Relaxed surfaces of FePt3Pd12 (Im-3m)

Miller indices refer to the conventional cell with roughly a = 7.8 Å. A slab's termination, or an adsorbate's site, needn't be the most stable one. Unless it was free, the lattice is the bulk crystal's, which may come from another functional.

A (111) slab (5 Fe, 60 Pd and 15 Pt atoms, net moment 44.5 μB), relaxed in r2SCAN:
80
Lattice="11.0436 0 0 5.5218 9.564 0 0 0 23.3446" pbc="T T F"
Pd 1.383 0.799 7.171
Pd 4.148 0.822 7.159
Pd 6.896 0.822 7.159
Pd 9.66 0.799 7.171
Pd 2.786 3.181 7.159
Pd 8.258 3.181 7.159
Pt 11.044 3.214 7.21
Pd 4.16 5.561 7.159
Pd 6.884 5.561 7.159
Pd 9.671 5.584 7.161
Pd 12.416 5.584 7.161
Pd 5.522 7.967 7.171
Pt 8.305 7.957 7.21
Pd 11.044 7.96 7.161
Pt 13.782 7.957 7.21
Fe 5.522 3.188 7.361
Fe 11.044 6.376 9.331
Pt 2.754 1.59 9.42
Pd 5.522 1.598 9.386
Pt 8.29 1.59 9.42
Pd 4.145 3.983 9.386
Pd 6.899 3.983 9.386
Pd 9.682 4.021 9.444
Pd 12.405 4.021 9.444
Pt 5.522 6.384 9.42
Pd 8.323 6.374 9.444
Pd 13.764 6.374 9.444
Pd 9.685 8.733 9.444
Pd 12.402 8.733 9.444
Pd 11.044 1.58 9.465
Pd 6.89 8.774 9.465
Pd 15.197 8.774 9.465
Fe 0 0 11.672
Pd 2.736 0 11.672
Pt 5.522 0 11.672
Pd 8.308 0 11.672
Pd 1.368 2.369 11.672
Pd 4.157 2.4 11.668
Pd 6.887 2.4 11.668
Pd 9.676 2.369 11.672
Pt 2.761 4.782 11.672
Pd 5.522 4.764 11.668
Pt 8.283 4.782 11.672
Pd 11.044 4.8 11.677
Pd 4.154 7.195 11.672
Pd 6.89 7.195 11.672
Pd 9.678 7.164 11.677
Pd 12.409 7.164 11.677
Pd 1.368 0.79 13.879
Pd 4.163 0.831 13.901
Pd 6.88 0.831 13.901
Pd 9.675 0.79 13.879
Pd 2.802 3.19 13.901
Pd 8.242 3.19 13.901
Pt 11.044 3.18 13.925
Pd 4.16 5.543 13.901
Pd 6.883 5.543 13.901
Pd 5.522 7.984 13.879
Pt 8.276 7.974 13.925
Pt 13.811 7.974 13.925
Fe 5.522 3.188 14.014
Pd 9.667 5.581 13.959
Pd 12.421 5.581 13.959
Pd 11.044 7.966 13.959
Fe 11.044 6.376 15.984
Pt 2.783 1.607 16.134
Pt 8.261 1.607 16.134
Pt 5.522 6.35 16.134
Pd 5.522 1.604 16.183
Pd 11.044 1.597 16.174
Pd 4.15 3.98 16.183
Pd 6.894 3.98 16.183
Pd 9.681 4.003 16.185
Pd 12.406 4.003 16.185
Pd 8.308 6.383 16.185
Pd 13.779 6.383 16.185
Pd 9.67 8.742 16.185
Pd 12.417 8.742 16.185
Pd 6.905 8.765 16.174
Pd 15.182 8.765 16.174

A (211) slab (4 Fe, 48 Pd and 12 Pt atoms, net moment 34 μB), relaxed in r2SCAN with the first 24 atoms held:
64
Lattice="6.7628 0 0 0 11.0436 0 0 0 26.2434" pbc="T T F"
Pd 6.739 1.366 11.117
Pd 6.739 9.678 11.117
Pd 0 4.156 11.15
Pd 0 6.888 11.15
Pd 2.278 0 11.905
Pt 2.254 2.761 11.922
Pd 2.23 5.522 11.939
Pt 2.254 8.283 11.922
Pd 4.509 1.366 12.694
Pd 4.532 4.156 12.727
Pd 4.532 6.888 12.727
Pd 4.509 9.678 12.694
Pt 0 0 13.516
Pd 0 2.79 13.516
Fe 0 5.522 13.516
Pd 0 8.254 13.516
Pd 2.254 1.366 14.338
Pd 2.23 4.156 14.305
Pd 2.23 6.888 14.305
Pd 2.254 9.678 14.338
Pd 4.485 0 15.127
Pt 4.509 2.761 15.11
Pd 4.532 5.522 15.093
Pt 4.509 8.283 15.11
Pd 2.245 2.764 7.25
Pd 2.245 8.28 7.25
Pt 2.405 0 7.302
Fe 2.368 5.522 7.483
Pd 4.511 4.164 7.946
Pd 4.511 6.88 7.946
Pd 4.566 1.377 7.977
Pd 4.566 9.667 7.977
Pd 0.051 0 8.636
Pd 0.052 5.522 8.582
Pt 6.744 2.747 8.68
Pt 6.744 8.297 8.68
Pd 2.282 1.375 9.599
Pd 2.24 4.143 9.55
Pd 2.24 6.9 9.55
Pd 2.282 9.669 9.599
Fe 4.551 0 10.302
Pd 4.528 2.737 10.343
Pt 4.543 5.522 10.343
Pd 4.528 8.306 10.343
Pd 0.01 1.36 15.894
Pd 6.755 4.157 15.858
Pd 6.755 6.887 15.858
Pd 0.01 9.684 15.894
Pd 2.28 2.725 16.646
Pd 2.28 8.319 16.646
Fe 2.218 0 16.693
Pt 2.268 5.522 16.682
Pd 4.494 1.366 17.563
Pd 4.513 4.122 17.571
Pd 4.513 6.922 17.571
Pd 4.494 9.678 17.563
Pt 6.747 2.742 18.245
Pt 6.747 8.301 18.245
Pd 6.705 0 18.301
Pd 6.701 5.522 18.281
Pd 2.179 1.349 18.936
Pd 2.179 9.695 18.936
Pd 2.165 4.134 18.97
Pd 2.165 6.91 18.97

A (100) slab (3 Fe, 36 Pd and 9 Pt atoms, net moment 25.2 μB), relaxed in r2SCAN with the first 16 atoms held:
48
Lattice="7.809 0 0 0 7.809 0 0 0 24.0618" pbc="T T F"
Fe 0 0 11.044
Pt 3.904 0 11.044
Pd 1.932 1.932 11.044
Pd 5.877 1.932 11.044
Pt 0 3.904 11.044
Pt 3.904 3.904 11.044
Pd 1.932 5.877 11.044
Pd 5.877 5.877 11.044
Pd 1.932 0 12.976
Pd 5.877 0 12.976
Pd 0 1.932 12.976
Pd 3.904 1.973 13.017
Pd 1.973 3.904 13.017
Pd 5.836 3.904 13.017
Pd 3.904 5.836 13.017
Pd 0 5.877 12.976
Pd 1.965 1.965 7.122
Pd 5.844 1.965 7.122
Pd 1.965 5.844 7.122
Pd 5.844 5.844 7.122
Pt 0 0 7.24
Pt 3.904 0 7.198
Pt 0 3.904 7.198
Fe 3.904 3.904 7.384
Pd 1.936 0 9.125
Pd 5.873 0 9.125
Pd 0 1.936 9.125
Pd 3.904 1.965 9.061
Pd 1.965 3.904 9.061
Pd 5.844 3.904 9.061
Pd 3.904 5.844 9.061
Pd 0 5.873 9.125
Pt 0 0 14.926
Pd 1.974 1.974 14.932
Pd 5.835 1.974 14.932
Pd 1.974 5.835 14.932
Pd 5.835 5.835 14.932
Pt 3.904 0 14.963
Pt 0 3.904 14.963
Fe 3.904 3.904 14.968
Pd 1.946 0 16.85
Pd 5.863 0 16.85
Pd 0 1.946 16.85
Pd 3.904 1.99 16.84
Pd 1.99 3.904 16.84
Pd 5.819 3.904 16.84
Pd 3.904 5.819 16.84
Pd 0 5.863 16.85

A (110) slab (2 Fe, 24 Pd and 6 Pt atoms, net moment 18.1 μB), relaxed in r2SCAN with the first 16 atoms held:
32
Lattice="6.7628 0 0 -2.2543 6.376 0 0 0 23.9577" pbc="T T F"
Pd 0 0 9.93
Pt 4.509 1.594 9.901
Pd 2.254 3.188 9.872
Pt 0 4.782 9.901
Pd 2.23 0.789 11.296
Pd 0 2.366 11.296
Pd 4.509 4.01 11.296
Pd 2.278 5.587 11.296
Fe 0 0 12.662
Pd 4.532 1.577 12.662
Pt 2.254 3.188 12.662
Pd -0.024 4.799 12.662
Pd 2.23 0.789 14.028
Pd 0 2.366 14.028
Pd 4.509 4.01 14.028
Pd 2.278 5.587 14.028
Pt 0 0 7.217
Pd 4.516 1.589 7.216
Pd -0.008 4.787 7.216
Fe 2.254 3.188 7.43
Pd 2.257 0.832 8.427
Pd 0.032 2.406 8.427
Pd 4.477 3.97 8.427
Pd 2.251 5.544 8.427
Pd 0 0 15.414
Pt 4.515 1.589 15.488
Pd 2.254 3.188 15.458
Pt -0.007 4.787 15.488
Pd 2.26 0.798 16.721
Pd -0.001 2.397 16.721
Pd 4.51 3.979 16.721
Pd 2.248 5.578 16.721
